Relaxed structures from a DFT study of Ge on N's site at the inversion domain boundary of the type IDB* on (10-10) in AlN (P63mc)

They can include metastable forms and reference structures, such as a clean host or a free molecule. Learned potentials proposed many of the starting structures, and made any amorphous part.

A guest at one site (Al168GeN167, charge -1), relaxed in r2SCAN:
336
Lattice="9.3213 0 0 0 9.9579 0 0 0 37.7299" pbc="T T T"
N 0.003 3.005 0.839
N 3.104 3.005 0.839
N 6.214 3.009 0.829
Al 0.001 4.903 0.848
Al 3.106 4.903 0.848
Al 6.214 4.903 0.839
N 0 7.984 0.826
N 3.107 7.984 0.826
N 6.214 7.984 0.807
Al 0.003 9.885 0.837
Al 3.104 9.885 0.837
Al 6.214 9.883 0.8
N 1.554 0.51 1.727
N 4.675 0.521 1.68
N 7.754 0.521 1.68
Al 4.662 2.419 1.741
Al 7.767 2.419 1.741
N 1.554 5.493 1.729
N 4.664 5.49 1.725
N 7.764 5.49 1.725
Al 1.554 7.396 1.736
Al 4.668 7.387 1.716
Al 7.761 7.387 1.716
Al 1.554 2.406 1.754
N 1.554 2.987 3.539
N 4.665 3.005 3.526
N 7.763 3.005 3.526
Al 1.554 4.885 3.536
Al 4.667 4.898 3.537
Al 7.762 4.898 3.537
N 1.554 7.985 3.517
N 4.677 7.982 3.485
N 7.752 7.982 3.485
Al 4.691 9.882 3.464
Al 7.737 9.882 3.464
Al 1.553 9.89 3.554
N 3.172 0.524 4.333
N 9.257 0.524 4.333
N 6.214 0.511 4.401
Al 6.214 2.416 4.434
N 3.109 5.48 4.397
N 6.214 5.499 4.436
N 9.32 5.48 4.397
Al 3.123 7.359 4.377
Al 6.214 7.395 4.418
Al 9.305 7.359 4.377
Al 3.11 2.423 4.463
Al 9.319 2.423 4.463
N 3.215 7.892 6.136
N 9.214 7.892 6.136
Al 3.363 9.786 6.078
Al 9.065 9.786 6.078
N 6.214 3.028 6.221
N 3.124 3.108 6.232
N 9.305 3.108 6.232
Al 0.001 4.993 6.248
Al 3.106 4.993 6.248
N 6.214 8.006 6.207
Al 6.214 9.897 6.227
Al 6.214 4.905 6.253
N 4.738 0.545 7.105
N 7.69 0.545 7.105
Al 4.65 2.461 7.103
Al 7.779 2.461 7.103
N 4.684 5.496 7.144
N 7.744 5.496 7.144
N 1.554 5.575 7.116
Al 4.691 7.393 7.099
Al 7.737 7.393 7.099
Al 1.554 7.659 7.115
Ge 1.553 0.27 7.216
Al 1.554 2.581 7.166
Al 4.639 0.645 8.998
Al 7.789 0.645 8.998
N 4.651 2.571 8.999
N 7.777 2.571 8.999
Al 1.554 5.647 8.992
Al 4.665 5.642 9.016
Al 7.763 5.642 9.016
N 4.658 7.571 8.991
N 7.77 7.571 8.991
N 1.554 2.698 9.11
N 1.553 7.526 9.051
Al 1.553 0.788 9.341
N 6.214 0.086 9.889
Al 6.214 3.148 9.855
Al 3.136 3.205 9.907
Al 9.292 3.205 9.907
N 6.214 5.049 9.896
N 3.125 5.081 9.903
N 9.304 5.081 9.903
Al 0.01 8.164 9.874
Al 3.097 8.164 9.874
Al 6.214 8.158 9.856
N 3.159 0.095 10.03
N 9.269 0.095 10.03
Al 6.214 0.679 11.682
N 3.118 2.592 11.721
N 6.214 2.581 11.684
N 9.31 2.592 11.721
Al 3.109 5.676 11.684
Al 6.214 5.663 11.678
Al 9.32 5.676 11.684
N 3.111 7.566 11.7
N 6.214 7.562 11.676
N 9.317 7.566 11.7
Al 3.143 0.693 11.772
Al 9.285 0.693 11.772
N 1.553 0.102 12.624
N 4.69 0.089 12.636
N 7.739 0.089 12.636
Al 1.554 3.18 12.584
Al 4.672 3.178 12.587
Al 7.756 3.178 12.587
N 1.554 5.078 12.587
N 4.665 5.076 12.591
N 7.763 5.076 12.591
Al 4.666 8.15 12.578
Al 7.762 8.15 12.578
Al 1.554 8.155 12.576
Al 1.554 0.687 14.399
Al 4.673 0.684 14.402
Al 7.755 0.684 14.402
N 1.554 2.586 14.393
N 4.666 2.584 14.394
N 7.762 2.584 14.394
Al 1.554 5.664 14.37
Al 4.662 5.663 14.373
Al 7.766 5.663 14.373
N 1.554 7.562 14.386
N 4.664 7.559 14.387
N 7.765 7.559 14.387
N 3.111 0.092 15.292
N 6.214 0.088 15.309
N 9.318 0.092 15.292
Al 3.109 3.173 15.272
Al 6.214 3.175 15.28
Al 9.32 3.173 15.272
N 0 5.072 15.277
N 3.107 5.072 15.277
N 6.214 5.072 15.282
Al 3.108 8.15 15.268
Al 6.214 8.148 15.274
Al 9.32 8.15 15.268
Al 3.108 0.679 17.071
Al 6.214 0.679 17.081
Al 9.32 0.679 17.071
N -0.001 2.578 17.074
N 3.108 2.578 17.074
N 6.214 2.578 17.08
Al 0 5.658 17.06
Al 3.107 5.658 17.06
Al 6.214 5.658 17.064
N -0.001 7.556 17.071
N 3.108 7.556 17.071
N 6.214 7.555 17.076
N 1.554 0.086 17.969
N 4.659 0.085 17.974
N 7.769 0.085 17.974
Al 1.554 3.167 17.957
Al 4.66 3.167 17.96
Al 7.769 3.167 17.96
N 1.554 5.065 17.962
N 4.66 5.065 17.964
N 7.769 5.065 17.964
Al 1.554 8.144 17.956
Al 4.66 8.144 17.958
Al 7.768 8.144 17.958
Al 1.554 5.651 19.747
Al 4.66 5.651 19.749
Al 7.768 5.651 19.749
Al 1.554 0.672 19.752
Al 4.66 0.672 19.755
Al 7.769 0.672 19.755
N 1.554 2.571 19.756
N 4.66 2.571 19.758
N 7.768 2.571 19.758
N 1.554 7.55 19.754
N 4.66 7.549 19.756
N 7.768 7.549 19.756
Al 0.001 3.16 20.643
Al 3.106 3.16 20.643
Al 6.214 3.16 20.643
N 0 5.058 20.646
N 3.107 5.058 20.646
N 6.214 5.058 20.646
Al 0 8.138 20.642
Al 3.107 8.138 20.642
Al 6.214 8.138 20.642
N 0.001 0.079 20.65
N 3.106 0.079 20.65
N 6.214 0.079 20.65
Al 0 0.663 22.438
Al 3.107 0.663 22.438
Al 6.214 0.663 22.438
N 0 2.563 22.438
N 3.107 2.563 22.438
N 6.214 2.563 22.438
Al 0 5.641 22.435
Al 3.107 5.641 22.435
Al 6.214 5.641 22.435
N 0 7.541 22.437
N 3.107 7.541 22.437
N 6.214 7.541 22.437
N 1.554 0.07 23.331
N 4.66 0.07 23.33
N 7.768 0.07 23.33
Al 1.554 3.153 23.322
Al 4.661 3.153 23.322
Al 7.768 3.153 23.322
N 1.554 5.05 23.329
N 4.661 5.05 23.329
N 7.768 5.05 23.329
Al 1.554 8.132 23.322
Al 4.661 8.132 23.321
Al 7.768 8.132 23.321
Al 1.554 0.657 25.127
Al 4.661 0.657 25.126
Al 7.768 0.657 25.126
N 1.554 2.546 25.116
N 4.661 2.546 25.115
N 7.768 2.546 25.115
Al 1.554 5.636 25.126
Al 4.661 5.636 25.126
Al 7.768 5.636 25.126
N 1.554 7.525 25.115
N 4.661 7.525 25.115
N 7.768 7.525 25.115
N 0 0.07 25.986
N 3.107 0.07 25.986
N 6.214 0.071 25.986
Al 0 3.13 25.979
Al 3.107 3.13 25.979
Al 6.214 3.13 25.979
N 0 5.05 25.986
N 3.107 5.05 25.986
N 6.214 5.05 25.986
Al 0 8.109 25.979
Al 3.107 8.109 25.979
Al 6.214 8.109 25.979
N 0 3.024 27.855
N 3.107 3.024 27.855
N 6.214 3.024 27.855
Al 0 4.943 27.864
Al 3.107 4.943 27.864
Al 6.214 4.943 27.864
N 0 8.002 27.854
N 3.107 8.002 27.854
N 6.214 8.002 27.854
Al 0 9.922 27.863
Al 3.107 9.922 27.863
Al 6.214 9.922 27.864
N 1.554 0.549 28.724
N 4.661 0.548 28.725
N 7.768 0.548 28.725
Al 1.554 2.437 28.717
Al 4.661 2.437 28.717
Al 7.768 2.437 28.717
N 1.554 5.527 28.726
N 4.661 5.527 28.726
N 7.768 5.527 28.726
Al 1.554 7.416 28.716
Al 4.661 7.416 28.716
Al 7.768 7.416 28.716
N 1.554 3.025 30.512
N 4.661 3.024 30.512
N 7.768 3.024 30.512
Al 1.554 4.92 30.521
Al 4.661 4.921 30.522
Al 7.768 4.921 30.522
N 1.554 8.003 30.51
N 4.661 8.003 30.511
N 7.768 8.003 30.511
Al 1.554 9.9 30.519
Al 4.661 9.9 30.52
Al 7.768 9.9 30.52
N 0.001 0.533 31.401
N 3.106 0.533 31.401
N 6.214 0.533 31.402
Al 0 2.433 31.408
Al 3.107 2.433 31.408
Al 6.214 2.433 31.408
N 0 5.511 31.404
N 3.107 5.511 31.404
N 6.214 5.511 31.404
Al 0 7.411 31.405
Al 3.107 7.411 31.405
Al 6.214 7.412 31.406
N 0.001 3.017 33.194
N 3.106 3.017 33.194
N 6.214 3.017 33.195
Al 0.001 4.915 33.201
Al 3.106 4.915 33.201
Al 6.214 4.915 33.202
N 0.001 7.996 33.191
N 3.106 7.996 33.191
N 6.214 7.996 33.192
Al 0.001 9.895 33.197
Al 3.106 9.895 33.197
Al 6.214 9.895 33.199
N 1.554 0.526 34.082
N 4.659 0.526 34.079
N 7.77 0.526 34.079
Al 1.554 2.425 34.096
Al 4.659 2.425 34.094
Al 7.769 2.425 34.094
N 1.554 5.504 34.087
N 4.66 5.504 34.085
N 7.768 5.504 34.085
Al 1.554 7.403 34.092
Al 4.659 7.403 34.089
Al 7.769 7.403 34.089
N 1.554 3.011 35.88
N 4.658 3.011 35.878
N 7.77 3.011 35.878
Al 1.554 4.909 35.889
Al 4.659 4.908 35.886
Al 7.77 4.908 35.886
N 1.554 7.989 35.874
N 4.658 7.989 35.87
N 7.771 7.989 35.87
Al 1.554 9.889 35.882
Al 4.656 9.889 35.876
Al 7.772 9.889 35.876
N 6.214 0.523 36.741
N 0.002 0.519 36.764
N 3.105 0.519 36.764
Al 0.001 2.418 36.786
Al 3.106 2.418 36.786
Al 6.214 2.42 36.778
N 0 5.497 36.772
N 3.107 5.497 36.772
N 6.214 5.497 36.764
Al 0.001 7.397 36.777
Al 3.106 7.397 36.777
Al 6.214 7.394 36.764

A guest at one site (Al168GeN167, charge -1), relaxed in r2SCAN:
336
Lattice="9.3213 0 0 0 9.9579 0 0 0 37.7299" pbc="T T T"
N 0 3.044 0.806
N 3.131 3.048 0.8
N 6.19 3.048 0.8
Al 0 4.947 0.845
Al 3.112 4.945 0.846
Al 6.21 4.945 0.846
N 0 8.025 0.839
N 3.114 8.022 0.829
N 6.208 8.022 0.829
Al 0 9.923 0.843
Al 3.116 9.92 0.837
Al 6.205 9.92 0.837
N 1.565 0.559 1.706
N 4.661 0.556 1.739
N 7.756 0.559 1.706
Al 1.581 2.46 1.677
Al 7.741 2.46 1.677
N 1.557 5.537 1.722
N 4.661 5.533 1.744
N 7.764 5.537 1.722
Al 1.56 7.43 1.74
Al 4.661 7.434 1.75
Al 7.762 7.43 1.74
Al 4.661 2.46 1.75
N 1.593 3.054 3.426
N 7.729 3.054 3.426
N 4.661 3.039 3.541
Al 1.534 4.959 3.546
Al 7.788 4.959 3.546
N 1.595 8.041 3.511
N 4.661 8.029 3.533
N 7.727 8.041 3.511
Al 1.587 9.919 3.513
Al 7.734 9.919 3.513
Al 4.661 4.933 3.556
Al 4.661 9.939 3.554
Al 0 2.362 4.18
N 0 0.469 4.339
N 3.103 5.52 4.442
N 6.219 5.52 4.442
N 0 5.692 4.359
Al 3.113 7.421 4.439
Al 6.208 7.421 4.439
Al 0 7.563 4.407
N 3.106 0.574 4.452
N 6.215 0.574 4.452
Al 3.085 2.478 4.457
Al 6.236 2.478 4.457
Al 0 5.321 6.229
N 3.148 8.044 6.215
N 6.174 8.044 6.215
N 0 8.118 6.23
Al 3.145 9.904 6.249
Al 6.177 9.904 6.249
Al 0 0.136 6.254
Ge 0 3.089 6.268
N 3.178 3.058 6.269
N 6.144 3.058 6.269
Al 3.082 4.954 6.267
Al 6.239 4.954 6.267
N 4.661 5.521 7.123
N 1.606 5.719 7.118
N 7.715 5.719 7.118
Al 4.661 7.424 7.112
Al 1.576 7.612 7.142
Al 7.746 7.612 7.142
N 1.631 0.401 7.221
N 7.691 0.401 7.221
N 4.661 0.553 7.156
Al 4.661 2.472 7.151
Al 1.784 2.33 7.27
Al 7.537 2.33 7.27
Al 4.661 0.627 9.038
N 4.661 2.55 9.048
Al 4.661 5.603 8.997
Al 1.556 5.666 8.977
Al 7.766 5.666 8.977
N 4.661 7.522 9.012
Al 1.571 0.549 9.09
Al 7.75 0.549 9.09
N 1.618 2.453 9.137
N 7.704 2.453 9.137
N 1.556 7.59 9.053
N 7.766 7.59 9.053
Al 0 3.109 9.823
N 0 5.023 9.848
N 0 0.029 9.949
N 3.142 0.023 9.948
N 6.18 0.023 9.948
Al 3.123 3.133 9.933
Al 6.199 3.133 9.933
N 3.098 5.03 9.884
N 6.223 5.03 9.884
Al 0 8.116 9.917
Al 3.127 8.107 9.901
Al 6.195 8.107 9.901
Al 3.117 0.647 11.713
Al 6.204 0.647 11.713
Al 0 0.663 11.707
N 3.123 2.544 11.736
N 6.199 2.544 11.736
N 0 2.556 11.689
Al 0 5.603 11.658
Al 3.106 5.62 11.679
Al 6.216 5.62 11.679
N 0 7.502 11.708
N 3.112 7.513 11.706
N 6.209 7.513 11.706
N 4.661 0.047 12.619
N 1.554 0.052 12.6
N 7.767 0.052 12.6
Al 1.55 3.131 12.578
Al 4.661 3.137 12.613
Al 7.772 3.131 12.578
N 1.552 5.029 12.579
N 4.661 5.034 12.587
N 7.769 5.029 12.579
Al 1.553 8.106 12.58
Al 4.661 8.107 12.591
Al 7.768 8.106 12.58
Al 1.554 0.645 14.379
Al 4.661 0.645 14.391
Al 7.768 0.645 14.379
N 1.552 2.544 14.387
N 4.661 2.544 14.408
N 7.77 2.544 14.387
Al 1.552 5.623 14.363
Al 4.661 5.625 14.371
Al 7.769 5.623 14.363
N 1.554 7.522 14.384
N 4.661 7.521 14.392
N 7.767 7.522 14.384
N 0 0.054 15.28
N 3.105 0.054 15.285
N 6.217 0.054 15.285
Al 0 3.135 15.268
Al 3.103 3.136 15.273
Al 6.219 3.136 15.273
N 0 5.034 15.271
N 3.105 5.035 15.272
N 6.217 5.035 15.272
Al 0 8.113 15.266
Al 3.106 8.113 15.27
Al 6.216 8.113 15.27
Al 0 0.647 17.061
Al 3.106 0.648 17.064
Al 6.216 0.648 17.064
N 0 2.546 17.07
N 3.105 2.547 17.073
N 6.216 2.547 17.073
Al 0 5.626 17.054
Al 3.106 5.626 17.056
Al 6.215 5.626 17.056
N 0 7.525 17.067
N 3.107 7.524 17.07
N 6.215 7.524 17.07
N 1.553 0.057 17.963
N 4.661 0.057 17.962
N 7.769 0.057 17.963
Al 1.552 3.138 17.955
Al 4.661 3.138 17.954
Al 7.769 3.138 17.955
N 1.553 5.037 17.958
N 4.661 5.037 17.957
N 7.769 5.037 17.958
Al 1.553 8.116 17.953
Al 4.661 8.116 17.953
Al 7.769 8.116 17.953
Al 1.553 0.649 19.746
Al 4.661 0.649 19.746
Al 7.768 0.649 19.746
Al 1.553 5.628 19.743
Al 4.661 5.627 19.742
Al 7.768 5.628 19.743
N 1.553 2.548 19.752
N 4.661 2.548 19.752
N 7.768 2.548 19.752
N 1.553 7.526 19.751
N 4.661 7.526 19.751
N 7.768 7.526 19.751
N 0 0.058 20.644
N 3.107 0.058 20.643
N 6.214 0.058 20.643
Al 0 3.139 20.639
Al 3.107 3.139 20.638
Al 6.214 3.139 20.638
N 0 5.038 20.641
N 3.107 5.038 20.641
N 6.214 5.038 20.641
Al 0 8.118 20.638
Al 3.107 8.118 20.637
Al 6.214 8.118 20.637
Al 0 0.648 22.432
Al 3.107 0.648 22.431
Al 6.214 0.648 22.431
N 0 2.548 22.433
N 3.107 2.548 22.433
N 6.214 2.548 22.433
Al 0 5.627 22.43
Al 3.107 5.627 22.43
Al 6.214 5.627 22.43
N 0 7.527 22.433
N 3.107 7.527 22.432
N 6.214 7.527 22.432
N 1.554 0.059 23.324
N 4.661 0.059 23.324
N 7.768 0.059 23.324
Al 1.554 3.141 23.317
Al 4.661 3.141 23.317
Al 7.768 3.141 23.317
N 1.554 5.038 23.323
N 4.661 5.038 23.323
N 7.768 5.038 23.323
Al 1.554 8.12 23.317
Al 4.661 8.12 23.317
Al 7.768 8.12 23.317
Al 1.554 0.651 25.121
Al 4.661 0.651 25.121
Al 7.768 0.651 25.121
N 1.554 2.54 25.111
N 4.661 2.54 25.111
N 7.768 2.54 25.111
Al 1.554 5.63 25.12
Al 4.661 5.63 25.12
Al 7.768 5.63 25.12
N 1.554 7.519 25.111
N 4.661 7.519 25.111
N 7.768 7.519 25.111
N 0 0.066 25.98
N 3.107 0.066 25.98
N 6.214 0.066 25.98
Al 0 3.126 25.975
Al 3.107 3.126 25.975
Al 6.214 3.126 25.975
N 0 5.046 25.979
N 3.107 5.046 25.98
N 6.214 5.046 25.98
Al 0 8.105 25.976
Al 3.107 8.105 25.976
Al 6.214 8.105 25.976
N 0 3.026 27.85
N 3.107 3.026 27.85
N 6.214 3.026 27.85
Al 0 4.946 27.859
Al 3.107 4.946 27.859
Al 6.214 4.946 27.859
N 0 8.005 27.851
N 3.107 8.005 27.852
N 6.214 8.005 27.852
Al 0 9.925 27.859
Al 3.107 9.925 27.859
Al 6.214 9.925 27.859
N 1.553 0.554 28.72
N 4.661 0.554 28.719
N 7.768 0.554 28.72
Al 1.553 2.442 28.713
Al 4.661 2.442 28.713
Al 7.768 2.442 28.713
N 1.553 5.533 28.72
N 4.661 5.533 28.72
N 7.768 5.533 28.72
Al 1.553 7.421 28.715
Al 4.661 7.421 28.715
Al 7.768 7.421 28.715
N 1.553 3.036 30.505
N 4.661 3.036 30.505
N 7.769 3.036 30.505
Al 1.553 4.932 30.518
Al 4.661 4.932 30.518
Al 7.768 4.932 30.518
N 1.553 8.015 30.508
N 4.661 8.015 30.508
N 7.768 8.015 30.508
Al 1.553 9.911 30.518
Al 4.661 9.911 30.517
Al 7.768 9.911 30.518
N 0 0.547 31.399
N 3.107 0.547 31.397
N 6.215 0.547 31.397
Al 0 2.447 31.403
Al 3.107 2.447 31.401
Al 6.215 2.447 31.401
N 0 5.526 31.4
N 3.107 5.526 31.398
N 6.215 5.526 31.398
Al 0 7.426 31.407
Al 3.107 7.426 31.405
Al 6.215 7.426 31.405
N 0 3.038 33.187
N 3.106 3.038 33.183
N 6.216 3.038 33.183
Al 0 4.937 33.2
Al 3.107 4.937 33.198
Al 6.215 4.937 33.198
N 0 8.016 33.192
N 3.106 8.016 33.19
N 6.215 8.016 33.19
Al 0 9.915 33.199
Al 3.106 9.914 33.197
Al 6.215 9.914 33.197
N 1.554 0.549 34.082
N 4.661 0.549 34.076
N 7.767 0.549 34.082
Al 1.555 2.448 34.087
Al 4.661 2.448 34.079
Al 7.767 2.448 34.087
N 1.554 5.528 34.083
N 4.661 5.529 34.079
N 7.767 5.528 34.083
Al 1.554 7.427 34.095
Al 4.661 7.427 34.091
Al 7.768 7.427 34.095
N 1.557 3.041 35.866
N 4.661 3.043 35.852
N 7.765 3.041 35.866
Al 1.555 4.941 35.887
Al 4.661 4.941 35.882
Al 7.767 4.941 35.887
N 1.554 8.019 35.877
N 4.661 8.019 35.871
N 7.768 8.019 35.877
Al 1.555 9.918 35.885
Al 4.661 9.916 35.877
Al 7.767 9.918 35.885
N 0 0.551 36.764
N 3.112 0.551 36.762
N 6.209 0.551 36.762
Al 0 2.451 36.763
Al 3.117 2.452 36.761
Al 6.204 2.452 36.761
N 0 5.533 36.767
N 3.11 5.532 36.768
N 6.212 5.532 36.768
Al 0 7.432 36.786
Al 3.11 7.429 36.781
Al 6.212 7.429 36.781

A guest at one site (Al168GeN167, charge -1), relaxed in r2SCAN:
336
Lattice="9.3213 0 0 0 9.9579 0 0 0 37.7299" pbc="T T T"
N -0.001 3.023 0.846
N 3.112 3.037 0.828
N 6.207 3.037 0.828
Al -0.001 4.923 0.843
Al 3.111 4.928 0.843
Al 6.209 4.928 0.843
N -0.001 8.027 0.832
N 3.122 8.014 0.805
N 6.198 8.014 0.805
Al 3.137 9.914 0.775
Al 6.182 9.914 0.775
Al -0.001 9.931 0.865
N 1.621 0.552 1.644
N 7.699 0.552 1.644
N 4.66 0.542 1.708
Al 4.66 2.448 1.744
N 1.554 5.534 1.698
N 4.66 5.524 1.744
N 7.766 5.534 1.698
Al 1.565 7.409 1.697
Al 4.66 7.422 1.737
Al 7.755 7.409 1.698
Al 1.559 2.457 1.769
Al 7.761 2.457 1.769
Al 1.77 9.814 3.402
Al 7.55 9.814 3.402
N 4.66 3.034 3.535
N 1.603 3.185 3.51
N 7.717 3.185 3.51
Al 1.572 5.059 3.538
Al 7.748 5.059 3.538
N 1.636 7.917 3.483
N 7.684 7.917 3.483
N 4.66 8.017 3.525
Al 4.66 9.919 3.524
Al 4.66 4.922 3.553
N 3.18 0.554 4.429
N 6.139 0.554 4.429
Al 3.085 2.452 4.425
Al 6.234 2.452 4.425
Al -0.001 2.793 4.448
Al 3.139 7.402 4.45
Al 6.181 7.403 4.45
Al 9.32 7.618 4.45
Ge 9.32 0.554 4.496
N 3.137 5.529 4.477
N 6.182 5.529 4.477
N -0.001 5.6 4.461
N 3.098 3.019 6.248
N 6.221 3.019 6.248
N 3.108 8.028 6.243
N 6.212 8.028 6.243
Al 3.087 9.924 6.24
Al 6.233 9.924 6.24
N -0.001 3.178 6.33
Al 3.112 4.913 6.264
Al 6.207 4.913 6.264
Al -0.001 5.044 6.294
N -0.001 7.915 6.371
Al -0.001 9.79 6.581
N 4.66 0.519 7.132
Al 1.531 2.447 7.124
Al 4.66 2.431 7.107
Al 7.789 2.447 7.124
N 4.66 5.514 7.141
Al 4.66 7.448 7.116
N 1.593 5.519 7.164
N 7.726 5.519 7.164
Al 1.592 7.412 7.154
Al 7.727 7.412 7.154
N 1.602 0.516 7.263
N 7.717 0.516 7.264
Al 4.66 0.631 9.008
N 1.554 2.58 9.039
N 4.66 2.555 9.007
N 7.765 2.58 9.039
Al 1.562 5.611 9.03
Al 4.66 5.622 9.011
Al 7.758 5.611 9.03
N 1.562 7.534 9.045
N 4.66 7.544 9.014
N 7.757 7.534 9.045
Al 1.578 0.668 9.091
Al 7.741 0.668 9.091
N -0.001 0.06 9.923
N 3.127 0.056 9.936
N 6.193 0.056 9.936
Al 3.115 3.148 9.876
Al 6.204 3.148 9.876
Al -0.001 3.157 9.882
N -0.001 5.043 9.905
N 3.117 5.036 9.907
N 6.202 5.036 9.907
Al -0.001 8.123 9.882
Al 3.112 8.127 9.887
Al 6.208 8.127 9.887
Al -0.001 0.66 11.703
Al 3.117 0.66 11.706
Al 6.203 0.66 11.706
N -0.001 2.557 11.697
N 3.11 2.557 11.694
N 6.209 2.557 11.694
Al -0.001 5.641 11.687
Al 3.11 5.637 11.688
Al 6.21 5.637 11.688
N -0.001 7.536 11.698
N 3.111 7.533 11.698
N 6.209 7.533 11.698
N 1.556 0.067 12.595
N 4.66 0.064 12.61
N 7.764 0.067 12.595
Al 1.554 3.146 12.573
Al 4.66 3.147 12.579
Al 7.765 3.146 12.573
N 1.554 5.046 12.585
N 4.66 5.045 12.592
N 7.766 5.046 12.585
Al 1.555 8.124 12.576
Al 4.66 8.123 12.583
Al 7.765 8.124 12.576
Al 1.554 0.658 14.375
Al 4.66 0.659 14.384
Al 7.766 0.658 14.375
N 1.554 2.557 14.379
N 4.66 2.557 14.383
N 7.766 2.557 14.379
Al 1.553 5.637 14.368
Al 4.66 5.636 14.373
Al 7.767 5.637 14.368
N 1.553 7.535 14.38
N 4.66 7.534 14.385
N 7.766 7.535 14.38
N -0.001 0.067 15.274
N 3.105 0.067 15.278
N 6.215 0.067 15.278
Al -0.001 3.147 15.262
Al 3.106 3.147 15.265
Al 6.214 3.147 15.265
N -0.001 5.046 15.27
N 3.105 5.046 15.272
N 6.214 5.046 15.272
Al -0.001 8.125 15.263
Al 3.106 8.125 15.266
Al 6.214 8.125 15.266
Al -0.001 0.657 17.057
Al 3.106 0.657 17.06
Al 6.214 0.657 17.06
N -0.001 2.556 17.062
N 3.106 2.556 17.064
N 6.214 2.556 17.064
Al -0.001 5.636 17.054
Al 3.106 5.636 17.056
Al 6.214 5.636 17.056
N -0.001 7.535 17.062
N 3.106 7.534 17.064
N 6.214 7.534 17.064
Al 1.552 3.146 17.949
Al 4.66 3.146 17.95
Al 7.767 3.146 17.949
Al 1.552 8.125 17.95
Al 7.767 8.125 17.95
N 1.552 0.066 17.957
N 4.66 0.066 17.957
N 7.768 0.066 17.957
N 1.552 5.045 17.954
N 4.66 5.045 17.954
N 7.768 5.045 17.954
Al 4.66 8.125 17.95
Al 1.552 0.655 19.742
Al 4.66 0.655 19.742
Al 7.767 0.655 19.742
N 1.552 2.554 19.745
N 4.66 2.554 19.745
N 7.767 2.554 19.745
Al 1.552 5.634 19.741
Al 4.66 5.634 19.741
Al 7.767 5.634 19.741
N 1.552 7.533 19.745
N 4.66 7.533 19.745
N 7.767 7.533 19.745
N -0.001 0.064 20.637
N 3.106 0.064 20.637
N 6.214 0.064 20.637
Al -0.001 3.144 20.634
Al 3.106 3.144 20.634
Al 6.214 3.144 20.634
N -0.001 5.043 20.636
N 3.106 5.043 20.636
N 6.213 5.043 20.636
Al -0.001 8.123 20.634
Al 3.106 8.123 20.634
Al 6.214 8.123 20.634
Al -0.001 0.651 22.428
Al 3.106 0.651 22.427
Al 6.213 0.651 22.427
N -0.001 2.551 22.427
N 3.106 2.551 22.427
N 6.213 2.551 22.427
Al -0.001 5.629 22.427
Al 3.106 5.629 22.427
Al 6.213 5.629 22.427
N -0.001 7.53 22.427
N 3.106 7.53 22.427
N 6.213 7.53 22.427
N 1.553 0.06 23.318
N 4.66 0.06 23.318
N 7.767 0.06 23.318
Al 1.553 3.143 23.314
Al 4.66 3.143 23.314
Al 7.767 3.143 23.314
N 1.553 5.039 23.318
N 4.66 5.039 23.318
N 7.767 5.039 23.318
Al 1.553 8.122 23.314
Al 4.66 8.122 23.314
Al 7.767 8.122 23.314
Al 1.553 0.65 25.117
Al 4.66 0.65 25.117
Al 7.767 0.651 25.117
N 1.553 2.539 25.105
N 4.66 2.539 25.105
N 7.767 2.539 25.105
Al 1.553 5.629 25.117
Al 4.66 5.629 25.118
Al 7.767 5.629 25.117
N 1.553 7.518 25.105
N 4.66 7.518 25.105
N 7.767 7.518 25.105
N -0.001 0.065 25.973
N 3.106 0.065 25.974
N 6.213 0.065 25.974
Al -0.001 3.125 25.972
Al 3.106 3.125 25.972
Al 6.213 3.125 25.972
N -0.001 5.044 25.975
N 3.106 5.044 25.975
N 6.213 5.044 25.975
Al -0.001 8.103 25.971
Al 3.106 8.103 25.971
Al 6.213 8.103 25.971
N -0.001 3.023 27.845
N 3.106 3.023 27.846
N 6.213 3.023 27.846
N -0.001 8.002 27.844
N 3.106 8.002 27.845
N 6.213 8.002 27.845
Al -0.001 4.943 27.856
Al 3.106 4.943 27.856
Al 6.213 4.943 27.856
Al -0.001 9.922 27.854
Al 3.106 9.922 27.855
Al 6.213 9.922 27.855
N 1.552 0.55 28.712
N 4.66 0.55 28.713
N 7.767 0.55 28.712
Al 1.552 2.439 28.711
Al 4.66 2.439 28.711
Al 7.767 2.439 28.711
N 1.552 5.529 28.715
N 4.66 5.529 28.716
N 7.767 5.529 28.715
Al 1.552 7.417 28.71
Al 4.66 7.418 28.71
Al 7.767 7.417 28.71
N 1.552 3.031 30.502
N 4.66 3.031 30.503
N 7.768 3.031 30.502
Al 1.552 4.927 30.515
Al 4.66 4.927 30.516
Al 7.768 4.927 30.515
N 1.552 8.01 30.5
N 4.66 8.01 30.501
N 7.768 8.01 30.5
Al 1.551 9.906 30.511
Al 4.66 9.907 30.513
Al 7.768 9.906 30.511
N -0.001 0.542 31.391
N 3.104 0.542 31.388
N 6.216 0.542 31.388
Al -0.001 2.442 31.403
Al 3.105 2.442 31.402
Al 6.215 2.442 31.402
N -0.001 5.521 31.396
N 3.106 5.52 31.394
N 6.214 5.52 31.394
Al -0.001 7.421 31.401
Al 3.105 7.42 31.399
Al 6.215 7.42 31.399
N -0.001 3.032 33.187
N 3.104 3.031 33.185
N 6.216 3.031 33.185
Al -0.001 4.93 33.198
Al 3.104 4.929 33.196
Al 6.215 4.929 33.196
N -0.001 8.01 33.184
N 3.104 8.01 33.181
N 6.216 8.01 33.181
Al -0.001 9.909 33.192
Al 3.102 9.909 33.186
Al 6.218 9.909 33.186
N 1.551 0.542 34.073
N 4.66 0.545 34.05
N 7.769 0.542 34.073
Al 1.551 2.441 34.094
Al 4.66 2.443 34.085
Al 7.768 2.441 34.094
N 1.553 5.521 34.081
N 4.66 5.52 34.073
N 7.767 5.521 34.081
Al 1.552 7.42 34.089
Al 4.66 7.417 34.077
Al 7.768 7.42 34.089
Al 4.66 9.909 35.841
N 1.55 3.032 35.876
N 4.66 3.035 35.864
N 7.77 3.032 35.876
Al 1.552 4.931 35.886
Al 4.66 4.929 35.877
Al 7.768 4.931 35.886
N 1.553 8.011 35.869
N 4.66 8.009 35.851
N 7.767 8.011 35.869
Al 1.549 9.912 35.878
Al 7.77 9.912 35.878
N 3.121 0.548 36.719
N 6.199 0.548 36.719
N -0.001 0.541 36.765
Al -0.001 2.437 36.791
Al 3.108 2.446 36.777
Al 6.211 2.446 36.777
N -0.001 5.524 36.767
N 3.11 5.52 36.763
N 6.209 5.52 36.763
Al -0.001 7.428 36.78
Al 3.112 7.417 36.763
Al 6.207 7.417 36.763
